Relaxed structures from a DFT study of a 4-layer stack of H-MoTe2 in AbA BcB CaC AcA stacking; sites lettered from the bottom, anions in capitals

They can include metastable forms, forms that only their symmetry keeps from distorting, and reference structures, such as a clean host or a free molecule. Many lattices were held, and may come from another functional.

A free-standing sheet (4 Mo and 8 Te atoms), relaxed in r2SCAN+rVV10:
12
Lattice="3.0624 -1.7681 0 3.0624 1.7681 0 0 0 38" pbc="T T F"
Te 0 0 6.466
Mo 2.042 0 8.262
Te 0 0 10.063
Te 2.042 0 13.631
Mo 4.083 0 15.428
Te 2.042 0 17.228
Te 4.083 0 20.792
Mo 0 0 22.59
Te 4.083 0 24.39
Te 0 0 27.917
Mo 4.083 0 29.718
Te 0 0 31.515

A free-standing sheet (4 Mo and 8 Te atoms), relaxed in rev-vdW-DF2:
12
Lattice="3.0509 -1.7614 0 3.0509 1.7614 0 0 0 39" pbc="T T F"
Te 0 0 7.08
Mo 2.034 0 8.894
Te 0 0 10.714
Te 2.034 0 14.153
Mo 4.068 0 15.969
Te 2.034 0 17.789
Te 4.068 0 21.231
Mo 0 0 23.047
Te 4.068 0 24.867
Te 0 0 28.267
Mo 4.068 0 30.087
Te 0 0 31.902

A free-standing sheet (4 Mo and 8 Te atoms), relaxed in optB86b-vdW:
12
Lattice="3.047 -1.7592 0 3.047 1.7592 0 0 0 39" pbc="T T F"
Te 0 0 7.068
Mo 2.031 0 8.883
Te 0 0 10.703
Te 2.031 0 14.149
Mo 4.063 0 15.965
Te 2.031 0 17.786
Te 4.063 0 21.235
Mo 0 0 23.052
Te 4.063 0 24.872
Te 0 0 28.277
Mo 4.063 0 30.097
Te 0 0 31.913

A free-standing sheet (4 Mo and 8 Te atoms), relaxed in LDA:
12
Lattice="3.0005 -1.7324 0 3.0005 1.7324 0 0 0 39" pbc="T T F"
Te 0 0 7.3
Mo 2 0 9.099
Te 0 0 10.904
Te 2 0 14.237
Mo 4.001 0 16.037
Te 2 0 17.842
Te 4.001 0 21.183
Mo 0 0 22.983
Te 4.001 0 24.789
Te 0 0 28.072
Mo 4.001 0 29.877
Te 0 0 31.677
